Relaxed structures from a DFT study of N on O's site in amorphous InGaZnO4

They can include metastable forms and reference structures, such as a clean host or a free molecule. Learned potentials proposed many of the starting structures, and made any amorphous part.

A periodic cell (Ga24In24NO95Zn24, charge +1), relaxed in r2SCAN:
168
Lattice="12.9318 0 0 0 12.9318 0 0 0 12.9318" pbc="T T T"
O 11.133 1.624 0.119
Zn 2.74 9.748 0.074
In 7.779 3.463 0.159
In 6.401 7.053 0.225
O 4.45 8.778 0.17
O 0.118 6.283 0.347
Zn 11.106 6.068 0.402
O 1.848 11.705 0.435
O 7.957 1.353 0.516
O 2.501 1.523 0.607
Ga 3.301 5.471 0.682
O 7.808 5.526 0.657
O 4.953 0.726 0.781
Ga 1.381 2.945 0.914
O 1.128 9.174 0.928
Ga 0.239 10.81 1.047
In 5.657 10.122 1.241
O 4.955 5.84 1.302
In 11.012 3.253 1.55
Ga 0.663 7.544 1.568
Ga 8.738 11.548 1.573
O 6.967 8.575 1.727
Zn 2.875 12.797 1.699
O 2.318 4.266 1.782
Zn 10.509 8.601 1.751
O 6.898 11.767 1.933
O 0.003 2.615 2.038
O 8.938 3.334 2.016
O 10.836 5.315 2.249
O 4.141 11.238 2.338
O 2.043 6.655 2.407
O 9.618 10.16 2.398
In 8.72 5.464 2.532
O 9.677 12.856 2.501
In 8.441 1.486 2.84
O 12.264 8.085 2.783
O 12.652 11.066 2.769
In 5.372 0.067 2.972
Zn 5.383 5.398 3.059
O 9.445 7.422 3.067
O 6.445 1.807 3.222
Ga 1.537 4.981 3.349
O 3.153 0.734 3.376
Zn 10.892 11.616 3.483
In 8.08 8.931 3.554
O 7.148 5.029 3.839
Ga 2.978 7.386 3.844
O 2.426 9.097 3.76
Zn 0.438 9.589 3.814
Ga 12.916 2.371 3.901
O 11.128 2.794 3.929
Zn 3.315 2.575 3.976
In 11.21 6.563 3.963
O 4.743 7.001 3.992
Ga 3.69 10.447 3.988
O 1.545 3.306 4.221
O 4.573 3.951 4.218
O 12.896 5.412 4.325
O 5.309 9.717 4.443
O 0.271 0.726 4.639
In 6.463 3.177 4.826
Ga 2.011 0.216 4.948
O 2.412 5.869 4.871
O 8.25 10.43 4.928
O 8.53 2.251 5.006
O 5.412 12.443 5.005
O 9.439 5.222 5.109
O 2.648 11.446 5.107
Ga 10.006 3.379 5.229
O 7.315 7.609 5.164
Ga 5.545 8.131 5.364
O 10.731 11.876 5.366
Ga 7.646 5.854 5.634
Zn 6.524 10.961 5.615
Zn 4.246 5.47 5.683
O 0.345 9.519 5.72
O 3.063 1.487 5.852
Ga 0.899 5.392 5.967
O 11.293 7.137 5.979
Zn 12.124 12.819 6.243
O 6.219 4.83 6.329
Ga 9.372 11.064 6.386
O 4.388 7.3 6.541
Zn 8.073 1.228 6.631
Zn 1.624 10.687 6.617
In 4.795 0.552 6.659
O 6.254 2.102 6.679
Ga 12.681 8.121 6.677
O 0.563 3.783 6.79
O 7.771 12.202 6.807
O 1.025 12.544 6.947
O 10.408 3.566 6.988
O 6.096 9.345 7.053
O 3.419 4.531 7.228
In 10.271 5.733 7.191
O 0.895 6.706 7.239
In 2.302 2.745 7.305
O 9.517 9.365 7.275
O 8.281 6.359 7.525
In 7.813 8.486 7.871
In 5.319 3.724 7.986
In 4.282 8.676 8.041
O 11.784 1.06 8.058
O 2.614 10.009 8.143
O 10.248 11.676 8.051
O 4.125 1.934 8.31
In 12.085 3.243 8.288
O 12.381 8.648 8.406
O 5.071 12.345 8.434
O 8.54 1.189 8.635
O 11.523 5.3 8.742
Zn 2.84 5.731 8.717
Zn 10.845 9.899 8.695
In 7.156 12.382 8.822
In 0.72 0.139 8.943
Ga 10.249 0.368 8.881
O 1.231 2.315 9.065
Zn 12.824 6.611 9.092
O 3.096 7.483 9.32
Zn 7.729 5.737 9.491
O 6.628 4.113 9.59
In 1.101 9.368 9.59
O 0.006 11.184 9.637
Ga 4.423 0.755 9.724
O 3.947 4.326 9.744
O 7.17 7.633 9.817
Zn 3.603 10.853 9.778
O 5.002 9.483 9.925
O 7.749 10.747 9.854
O 2.782 12.567 9.943
Zn 7.519 2.339 10.02
O 1.251 5.338 10.145
O 11.298 2.96 10.225
O 6.289 0.742 10.465
O 9.346 5.86 10.537
O 10.297 9.366 10.532
In 2.214 3.455 10.641
O 10.257 12.789 10.684
O 0.155 7.811 10.811
Ga 6.528 9.858 10.921
Ga 10.121 4.249 10.95
Zn 9.329 10.949 11.044
O 0.173 0.623 11.096
Ga 5.144 4.505 11.14
O 2.55 9.693 11.079
O 3.594 1.68 11.164
In 3.968 7.889 11.178
Zn 11.974 11.897 11.177
O 8.757 3.005 11.303
Zn 9.299 7.711 11.324
N 7.389 8.188 11.255
O 5.353 6.272 11.472
Ga 12.161 2.191 11.656
Ga 1.014 6.403 11.666
In 2.075 0.239 11.849
Zn 11.768 8.925 11.782
O 0.727 3.187 12.14
O 5.886 3.174 12.238
O 5.882 11.02 12.215
Zn 9.567 0.778 12.388
O 3.493 3.993 12.408
O 2.642 6.725 12.425
O 10.868 4.348 12.62
O 11.945 10.69 12.647
In 6.629 12.913 12.608
O 8.697 11.812 12.676
Ga 4.3 2.255 12.834
O 10.53 7.844 12.917

A periodic cell (Ga24In24NO95Zn24, charge +1), relaxed in HSE06:
168
Lattice="12.9318 0 0 0 12.9318 0 0 0 12.9318" pbc="T T T"
O 11.129 1.643 0.106
O 4.463 8.793 0.146
Zn 2.737 9.741 0.052
In 7.774 3.457 0.153
In 6.401 7.046 0.224
O 0.125 6.335 0.329
Zn 11.126 6.076 0.412
O 1.866 11.722 0.421
O 7.941 1.353 0.506
O 2.502 1.538 0.599
Ga 3.311 5.465 0.665
O 7.791 5.514 0.665
O 4.943 0.72 0.777
Ga 1.382 2.956 0.908
O 1.156 9.194 0.971
Ga 0.265 10.826 1.048
In 5.658 10.117 1.24
O 4.948 5.855 1.307
In 11.012 3.261 1.538
Ga 0.666 7.563 1.577
Ga 8.719 11.548 1.59
O 6.949 8.568 1.736
Zn 2.94 12.813 1.667
O 2.289 4.298 1.766
Zn 10.496 8.603 1.756
O 6.886 11.759 1.946
O 12.926 2.615 2.017
O 8.943 3.328 1.997
O 10.827 5.315 2.254
O 2.011 6.666 2.444
O 9.593 10.156 2.401
O 4.158 11.228 2.353
In 8.719 5.458 2.52
O 9.653 12.861 2.505
In 8.441 1.498 2.835
O 12.252 8.085 2.779
O 12.646 11.071 2.759
In 5.387 0.045 3
Zn 5.382 5.401 3.062
O 9.434 7.411 3.07
O 6.457 1.78 3.24
O 3.179 0.736 3.373
Ga 1.521 4.987 3.352
Zn 10.886 11.626 3.477
In 8.076 8.916 3.556
O 7.157 5.018 3.825
O 2.424 9.089 3.79
Zn 0.435 9.599 3.815
Ga 12.912 2.353 3.875
O 11.131 2.789 3.918
Ga 2.962 7.378 3.871
Zn 3.306 2.581 3.986
In 11.209 6.569 3.956
O 4.724 6.988 4.006
Ga 3.682 10.441 3.995
O 1.529 3.301 4.191
O 4.586 3.941 4.215
O 12.886 5.418 4.336
O 5.289 9.71 4.473
O 0.286 0.723 4.632
In 6.468 3.177 4.816
Ga 2.026 0.222 4.92
O 2.402 5.852 4.882
O 8.239 10.401 4.934
O 8.535 2.253 4.999
O 5.412 12.439 5.024
O 9.436 5.214 5.107
O 2.642 11.452 5.102
Ga 10.01 3.377 5.215
O 7.299 7.592 5.155
Ga 5.535 8.12 5.367
O 10.719 11.871 5.363
Ga 7.65 5.844 5.621
Zn 6.519 10.945 5.626
Zn 4.247 5.468 5.688
O 0.33 9.528 5.719
O 3.053 1.482 5.863
Ga 0.888 5.396 5.973
O 11.271 7.151 5.963
Zn 12.125 12.796 6.244
O 6.235 4.818 6.321
Ga 9.365 11.058 6.385
O 4.376 7.306 6.541
Zn 8.065 1.216 6.621
Zn 1.621 10.692 6.618
In 4.794 0.564 6.655
O 6.252 2.101 6.659
Ga 12.656 8.135 6.67
O 0.593 3.794 6.817
O 7.777 12.193 6.814
O 10.432 3.573 6.963
O 1.006 12.535 6.969
O 6.095 9.314 7.07
O 3.454 4.513 7.239
In 10.277 5.731 7.166
O 0.868 6.726 7.219
In 2.319 2.748 7.319
O 9.48 9.371 7.293
O 8.294 6.353 7.514
In 7.802 8.449 7.853
In 5.338 3.71 7.974
In 4.281 8.669 8.046
O 10.268 11.674 8.038
O 11.777 1.073 8.084
O 2.603 9.98 8.146
O 4.14 1.936 8.306
In 12.079 3.249 8.28
O 12.373 8.672 8.396
O 5.085 12.37 8.416
O 8.538 1.171 8.638
O 11.533 5.308 8.7
Zn 2.884 5.705 8.744
Zn 10.811 9.883 8.698
In 7.149 12.386 8.819
In 0.713 0.156 8.944
Ga 10.248 0.352 8.884
O 1.249 2.312 9.066
Zn 12.841 6.605 9.076
O 3.169 7.45 9.323
Zn 7.74 5.732 9.492
O 6.624 4.108 9.575
In 1.073 9.392 9.585
Ga 4.423 0.756 9.72
O 0.038 11.213 9.657
O 3.949 4.295 9.757
O 7.173 7.631 9.821
Zn 3.574 10.833 9.784
O 4.999 9.492 9.926
O 7.733 10.783 9.881
Zn 7.523 2.332 10.024
O 2.801 12.566 9.959
O 11.312 2.996 10.227
O 1.27 5.347 10.152
O 6.28 0.739 10.472
O 9.359 5.862 10.53
O 10.29 9.379 10.544
In 2.211 3.456 10.647
O 10.263 12.782 10.686
O 0.157 7.821 10.79
Ga 6.522 9.859 10.921
Ga 10.121 4.257 10.965
O 0.181 0.641 11.099
Ga 5.147 4.497 11.137
O 2.535 9.655 11.063
Zn 9.316 10.962 11.052
O 3.588 1.682 11.16
In 3.986 7.884 11.176
N 7.376 8.181 11.225
Zn 11.986 11.909 11.184
O 8.745 3.035 11.301
Zn 9.291 7.716 11.326
O 5.352 6.258 11.487
Ga 12.163 2.204 11.648
Ga 1.03 6.433 11.655
In 2.073 0.255 11.844
Zn 11.758 8.925 11.785
O 0.73 3.189 12.135
O 5.881 3.18 12.248
O 5.911 11.015 12.236
Zn 9.577 0.749 12.421
O 3.493 3.986 12.411
O 2.652 6.73 12.426
O 10.874 4.359 12.627
O 11.983 10.689 12.644
In 6.62 12.913 12.611
O 8.702 11.818 12.699
Ga 4.298 2.251 12.822
O 10.522 7.846 12.921

A periodic cell (Ga24In24NO95Zn24, net moment 1 μB), relaxed in r2SCAN:
168
Lattice="12.9318 0 0 0 12.9318 0 0 0 12.9318" pbc="T T T"
O 10.608 7.847 0.024
O 11.124 1.627 0.122
In 7.767 3.515 0.17
Zn 2.686 9.697 0.227
O 0.156 6.225 0.342
O 4.4 8.741 0.297
Zn 11.136 6.061 0.409
O 7.939 1.403 0.492
In 6.352 7.137 0.457
O 1.749 11.674 0.479
O 2.428 1.438 0.633
Ga 3.243 5.462 0.805
O 7.761 5.553 0.752
O 5.036 1 0.865
Ga 1.494 3.011 0.857
O 1.009 9.141 0.925
Ga 0.145 10.8 1.031
In 5.575 10.235 1.161
O 4.917 5.834 1.367
In 11.039 3.26 1.536
Ga 0.599 7.509 1.583
Ga 8.661 11.57 1.579
Zn 10.455 8.619 1.766
Zn 2.645 12.793 1.806
O 6.812 8.698 1.902
O 6.825 11.841 1.905
O 0.07 2.71 2
O 8.956 3.347 2.016
O 2.376 4.221 1.987
O 10.866 5.334 2.248
O 4.045 11.327 2.323
O 1.999 6.641 2.42
O 9.553 10.184 2.401
O 9.623 12.868 2.494
In 8.748 5.444 2.576
In 8.408 1.514 2.826
O 12.223 8.079 2.801
O 12.574 11.064 2.758
In 5.275 0.171 2.932
Zn 5.329 5.383 3.129
O 9.392 7.449 3.092
O 6.436 1.858 3.254
O 3.088 0.791 3.411
Ga 1.485 4.96 3.444
Zn 10.859 11.676 3.486
In 8.026 8.985 3.562
O 2.368 9.107 3.736
Ga 12.929 2.334 3.835
O 11.128 2.718 3.842
Zn 0.374 9.592 3.803
O 7.124 5.045 3.861
Ga 2.929 7.397 3.851
Ga 3.632 10.476 3.942
Zn 3.257 2.635 3.968
In 11.182 6.579 3.975
O 4.694 7.011 4.05
O 4.543 3.965 4.292
O 1.48 3.297 4.354
O 12.858 5.426 4.398
O 5.253 9.757 4.366
O 0.258 0.705 4.615
In 6.438 3.181 4.865
O 2.382 5.899 4.918
Ga 1.998 0.25 5.023
O 8.537 2.265 5.018
O 9.5 5.179 4.952
O 8.203 10.386 5.02
O 5.415 12.541 4.976
O 2.607 11.464 5.077
Ga 10.048 3.352 5.154
O 7.254 7.62 5.253
Ga 5.436 8.226 5.38
O 10.689 11.99 5.364
Ga 7.664 5.799 5.59
Zn 6.462 11.039 5.602
O 0.226 9.591 5.699
Zn 4.238 5.561 5.764
O 3.073 1.514 5.902
Ga 0.879 5.458 6.033
O 11.275 7.182 5.981
O 6.192 4.863 6.342
Zn 12.122 12.865 6.254
Ga 9.396 11.129 6.405
O 4.36 7.391 6.622
Zn 1.585 10.689 6.573
In 4.825 0.602 6.676
Zn 8.099 1.243 6.652
O 6.289 2.145 6.729
Ga 12.62 8.213 6.72
O 7.805 12.233 6.822
O 10.542 3.551 6.894
O 0.612 3.876 6.916
O 6.016 9.508 6.935
O 1.034 12.589 6.938
In 10.403 5.669 7.126
In 7.855 8.444 7.235
O 9.62 9.402 7.169
In 2.333 2.794 7.341
O 3.441 4.593 7.309
O 8.433 6.234 7.312
O 0.843 6.795 7.261
In 5.333 3.76 8.005
O 2.531 9.971 8.033
O 11.803 1.057 8.099
In 4.274 8.849 8.102
O 10.262 11.671 8.101
In 12.125 3.236 8.342
O 4.138 1.99 8.365
O 5.163 12.434 8.406
O 12.378 8.707 8.466
O 8.57 1.194 8.656
Zn 10.757 9.841 8.738
O 11.534 5.301 8.789
Zn 2.872 5.813 8.783
Ga 10.268 0.364 8.928
In 7.193 12.343 8.859
In 0.761 0.135 8.958
O 1.273 2.293 9.096
Zn 12.809 6.678 9.111
O 7.233 7.8 9.107
Zn 7.814 5.952 9.267
O 3.069 7.573 9.382
O 6.72 4.242 9.532
In 1.264 9.414 9.603
O 0.131 11.212 9.712
Ga 4.459 0.749 9.751
O 4.015 4.445 9.854
O 7.742 10.733 9.949
Zn 7.549 2.355 9.996
O 5.093 9.391 10.017
O 1.281 5.345 10.138
O 3.01 12.431 10.132
O 11.267 2.951 10.241
Ga 6.897 9.14 10.336
O 6.323 0.803 10.475
O 9.299 5.897 10.521
O 10.237 9.334 10.575
In 2.271 3.483 10.678
O 10.252 12.781 10.729
O 0.222 7.845 10.824
Zn 4.108 10.913 10.793
Ga 10.094 4.28 10.93
Ga 5.443 4.694 10.98
O 0.198 0.631 11.106
Zn 9.296 10.923 11.138
O 3.611 1.754 11.168
O 2.623 9.666 11.221
Zn 11.994 11.907 11.178
O 8.722 3.058 11.298
In 3.983 7.883 11.252
O 5.549 6.438 11.47
Zn 9.261 7.642 11.451
Ga 12.172 2.186 11.665
Ga 1.051 6.406 11.661
Zn 11.777 8.921 11.742
In 2.109 0.227 11.88
N 7.495 8.323 11.936
O 0.697 3.221 12.124
O 5.85 3.385 12.222
O 5.315 11.352 12.276
Zn 9.536 0.796 12.397
O 2.682 6.663 12.445
In 6.547 0.041 12.611
O 3.232 3.903 12.633
O 10.799 4.371 12.617
O 11.849 10.693 12.637
O 8.578 11.832 12.687
Ga 4.322 2.371 12.819

A periodic cell (Ga24In24NO95Zn24, net moment 1 μB), relaxed in HSE06:
168
Lattice="12.9318 0 0 0 12.9318 0 0 0 12.9318" pbc="T T T"
O 10.602 7.846 0.02
O 11.113 1.647 0.105
In 7.748 3.503 0.177
Zn 2.696 9.666 0.213
O 0.159 6.282 0.326
O 4.425 8.738 0.282
Zn 11.156 6.067 0.424
O 7.919 1.4 0.496
In 6.351 7.127 0.454
O 1.766 11.695 0.461
O 2.425 1.454 0.605
Ga 3.257 5.451 0.776
O 7.739 5.531 0.771
O 5.01 0.979 0.865
Ga 1.473 3.008 0.855
O 1.044 9.165 0.981
Ga 0.179 10.819 1.034
In 5.582 10.218 1.183
O 4.907 5.848 1.374
In 11.029 3.263 1.53
Ga 0.603 7.528 1.596
Ga 8.647 11.571 1.59
Zn 10.447 8.617 1.767
Zn 2.718 12.812 1.762
O 2.32 4.263 1.943
O 6.806 8.682 1.915
O 6.821 11.829 1.926
O 0.047 2.686 1.982
O 8.956 3.339 2.009
O 10.856 5.331 2.256
O 4.06 11.318 2.342
O 9.535 10.181 2.397
O 1.97 6.661 2.464
O 9.607 12.875 2.489
In 8.747 5.438 2.573
O 12.573 11.071 2.749
In 8.412 1.522 2.832
O 12.21 8.08 2.798
In 5.294 0.152 2.953
Zn 5.329 5.395 3.134
O 9.385 7.439 3.091
O 6.449 1.831 3.27
O 3.11 0.795 3.403
Ga 1.475 4.978 3.439
Zn 10.85 11.674 3.465
In 8.029 8.972 3.562
Ga 12.921 2.329 3.816
O 11.127 2.722 3.841
O 2.37 9.107 3.777
Zn 0.372 9.601 3.803
O 7.131 5.039 3.856
Ga 2.919 7.396 3.881
Zn 3.251 2.64 3.988
In 11.18 6.583 3.97
Ga 3.626 10.477 3.961
O 4.681 7.005 4.069
O 1.468 3.302 4.311
O 4.554 3.957 4.28
O 12.851 5.434 4.405
O 5.234 9.75 4.392
O 0.271 0.71 4.602
In 6.441 3.183 4.852
O 9.496 5.182 4.944
O 2.378 5.884 4.928
Ga 2.01 0.26 4.986
O 8.54 2.271 5.018
O 8.192 10.369 5.012
O 5.41 12.533 4.99
Ga 10.047 3.36 5.148
O 2.606 11.48 5.086
O 7.249 7.612 5.258
O 10.671 11.979 5.346
Ga 5.435 8.219 5.391
Ga 7.665 5.794 5.585
Zn 6.456 11.021 5.611
O 0.215 9.608 5.698
Zn 4.239 5.558 5.77
O 3.055 1.511 5.911
Ga 0.872 5.455 6.034
O 11.264 7.202 5.964
Zn 12.119 12.835 6.217
O 6.205 4.846 6.335
Ga 9.388 11.12 6.396
Zn 8.078 1.232 6.642
O 4.365 7.387 6.63
Zn 1.579 10.703 6.583
In 4.815 0.608 6.669
O 6.276 2.141 6.702
Ga 12.614 8.227 6.711
O 7.813 12.221 6.828
O 10.555 3.579 6.876
O 0.634 3.874 6.923
O 6.016 9.485 6.95
O 0.993 12.587 6.956
In 10.405 5.688 7.104
O 0.829 6.81 7.234
In 7.846 8.427 7.234
O 9.588 9.406 7.176
O 3.465 4.57 7.314
O 8.438 6.227 7.302
In 2.343 2.79 7.361
In 5.343 3.742 7.992
O 2.523 9.936 8.026
O 11.762 1.095 8.114
In 4.267 8.835 8.107
O 10.289 11.672 8.08
In 12.112 3.27 8.331
O 4.147 1.983 8.361
O 5.175 12.453 8.384
O 12.388 8.737 8.454
O 8.548 1.173 8.663
O 11.557 5.332 8.738
Zn 10.741 9.83 8.73
Zn 2.906 5.79 8.802
In 0.664 0.182 8.937
Ga 10.245 0.35 8.923
In 7.18 12.334 8.852
O 1.271 2.295 9.094
Zn 12.834 6.698 9.092
O 7.275 7.797 9.114
Zn 7.823 5.936 9.261
O 3.119 7.546 9.383
O 6.704 4.227 9.523
In 1.265 9.455 9.608
O 0.171 11.255 9.737
Ga 4.465 0.742 9.755
O 4.01 4.419 9.857
Zn 7.54 2.341 10.014
O 5.107 9.369 10.012
O 7.727 10.739 9.951
O 1.294 5.356 10.149
O 11.277 3.001 10.241
O 3.099 12.402 10.203
Ga 6.907 9.133 10.33
O 6.313 0.786 10.489
O 9.31 5.888 10.512
O 10.233 9.347 10.578
In 2.264 3.488 10.687
O 10.253 12.773 10.724
O 0.237 7.872 10.807
Zn 4.152 10.88 10.843
Ga 10.08 4.28 10.958
Ga 5.432 4.67 10.98
O 0.196 0.659 11.104
Zn 9.28 10.935 11.135
O 3.59 1.768 11.151
In 4.004 7.865 11.246
O 2.639 9.635 11.214
Zn 12.001 11.925 11.192
O 8.705 3.072 11.311
Zn 9.27 7.641 11.439
O 5.544 6.408 11.481
Ga 12.167 2.213 11.659
Ga 1.064 6.44 11.651
Zn 11.769 8.926 11.743
In 2.101 0.233 11.854
N 7.489 8.307 11.935
O 0.696 3.235 12.123
O 5.846 3.366 12.223
O 5.372 11.319 12.312
Zn 9.536 0.775 12.424
O 2.687 6.675 12.45
In 6.538 0.037 12.627
O 3.253 3.904 12.62
O 10.803 4.379 12.631
O 11.893 10.694 12.636
O 8.582 11.839 12.702
Ga 4.306 2.353 12.805

A periodic cell (Ga24In24NO95Zn24, charge -1), relaxed in r2SCAN:
168
Lattice="12.9318 0 0 0 12.9318 0 0 0 12.9318" pbc="T T T"
O 10.522 7.775 0.003
O 11.109 1.644 0.143
In 7.823 3.547 0.119
Zn 2.751 9.724 0.232
O 4.46 8.733 0.266
Zn 11.189 6.039 0.442
O 0.17 6.257 0.353
In 6.332 7.278 0.394
O 7.957 1.417 0.507
O 1.82 11.67 0.487
O 2.451 1.45 0.617
O 7.889 5.696 0.577
Ga 3.297 5.441 0.775
O 5.048 0.995 0.872
Ga 1.478 2.996 0.854
Ga 0.212 10.804 1.047
O 1.144 9.174 1.06
In 5.62 10.245 1.177
O 4.974 5.844 1.321
In 11.028 3.249 1.537
Ga 0.642 7.533 1.596
Ga 8.695 11.615 1.568
Zn 10.478 8.66 1.712
Zn 2.693 12.813 1.795
O 2.363 4.246 1.944
O 6.856 11.86 1.927
O 0.069 2.713 2.009
O 8.915 3.404 2.001
O 6.754 8.68 1.995
O 10.877 5.327 2.266
O 4.069 11.325 2.344
O 9.569 10.207 2.375
In 8.746 5.505 2.506
O 2.008 6.657 2.467
O 9.643 12.903 2.502
In 8.395 1.538 2.781
O 12.225 8.105 2.773
O 12.638 11.111 2.777
In 5.294 0.171 2.943
Zn 5.338 5.43 3.105
O 9.409 7.474 3.058
O 6.433 1.873 3.249
O 3.096 0.804 3.413
Ga 1.502 4.977 3.433
Zn 10.912 11.716 3.458
In 8.057 9.008 3.561
Ga 12.929 2.353 3.838
O 11.121 2.728 3.829
O 7.142 5.092 3.813
O 2.38 9.12 3.822
Zn 0.395 9.62 3.813
Ga 2.937 7.411 3.897
Zn 3.277 2.644 3.988
In 11.194 6.603 3.952
O 4.707 7.029 4.047
Ga 3.64 10.497 3.974
O 1.493 3.314 4.333
O 4.556 3.994 4.264
O 12.871 5.451 4.396
O 5.256 9.777 4.393
O 0.26 0.733 4.633
In 6.455 3.214 4.839
O 9.507 5.2 4.932
O 2.403 5.892 4.933
Ga 1.997 0.27 5.021
O 8.53 2.283 5.012
O 8.214 10.414 5.004
O 5.421 12.544 4.978
Ga 10.04 3.368 5.14
O 2.615 11.492 5.109
O 7.276 7.645 5.261
O 10.699 12.008 5.329
Ga 5.454 8.237 5.385
Ga 7.693 5.824 5.565
Zn 6.466 11.038 5.616
O 0.207 9.638 5.709
Zn 4.264 5.559 5.762
O 3.085 1.525 5.897
O 11.251 7.244 5.944
Ga 0.894 5.48 6.029
O 6.227 4.873 6.321
Zn 12.099 12.885 6.273
Ga 9.397 11.166 6.377
Zn 8.064 1.237 6.64
O 4.35 7.393 6.6
Zn 1.57 10.726 6.606
In 4.833 0.59 6.686
O 6.268 2.16 6.691
Ga 12.593 8.257 6.721
O 7.795 12.228 6.818
O 10.576 3.584 6.865
O 0.653 3.902 6.918
O 6.009 9.505 6.941
O 1.012 12.612 6.974
In 10.436 5.696 7.082
O 0.807 6.826 7.241
O 9.594 9.46 7.206
O 3.472 4.571 7.303
O 8.47 6.24 7.292
In 7.851 8.459 7.27
In 2.346 2.775 7.361
O 11.793 1.14 8.05
In 5.344 3.733 7.99
O 2.507 9.944 8.04
O 10.304 11.785 8.022
In 4.254 8.823 8.101
In 12.152 3.287 8.337
O 4.152 1.956 8.372
O 5.218 12.424 8.399
O 12.332 8.721 8.47
O 8.527 1.196 8.625
Zn 10.746 9.97 8.737
O 11.53 5.337 8.77
Zn 2.885 5.767 8.797
Ga 10.258 0.45 8.91
In 7.245 12.239 8.889
In 0.636 0.149 8.993
O 7.078 7.655 9.021
O 1.269 2.303 9.096
Zn 12.802 6.712 9.101
Zn 7.816 5.881 9.2
O 3.036 7.536 9.363
O 6.71 4.188 9.53
In 1.225 9.44 9.622
O 0.09 11.204 9.709
Ga 4.491 0.704 9.76
O 4.009 4.417 9.854
O 7.722 10.54 9.858
Zn 7.525 2.313 9.979
O 5.067 9.321 10.024
O 1.278 5.325 10.146
O 3.104 12.373 10.177
O 11.358 2.997 10.259
Ga 6.858 8.933 10.328
O 6.343 0.75 10.499
O 9.214 5.756 10.539
O 10.466 9.875 10.628
O 10.427 0.165 10.703
In 2.251 3.451 10.692
O 0.192 7.829 10.829
Zn 4.158 10.861 10.824
Ga 10.105 4.193 10.934
Ga 5.431 4.684 10.984
O 0.253 0.581 11.101
Zn 11.627 11.598 11.071
O 3.631 1.744 11.158
In 3.939 7.851 11.232
O 2.614 9.635 11.232
O 8.753 2.937 11.279
O 5.536 6.436 11.455
Ga 12.178 2.051 11.646
Zn 8.803 10.217 11.578
Ga 1.047 6.399 11.653
Zn 11.666 8.847 11.731
In 2.128 0.191 11.866
Zn 8.896 7.108 11.888
N 7.626 8.565 12.001
O 0.668 3.194 12.134
O 5.883 3.391 12.233
Zn 9.522 0.828 12.308
O 5.322 11.356 12.319
O 2.67 6.658 12.462
In 6.571 0.043 12.623
O 3.276 3.904 12.601
O 10.651 4.393 12.668
O 11.892 10.599 12.729
O 8.587 11.84 12.669
Ga 4.332 2.354 12.809
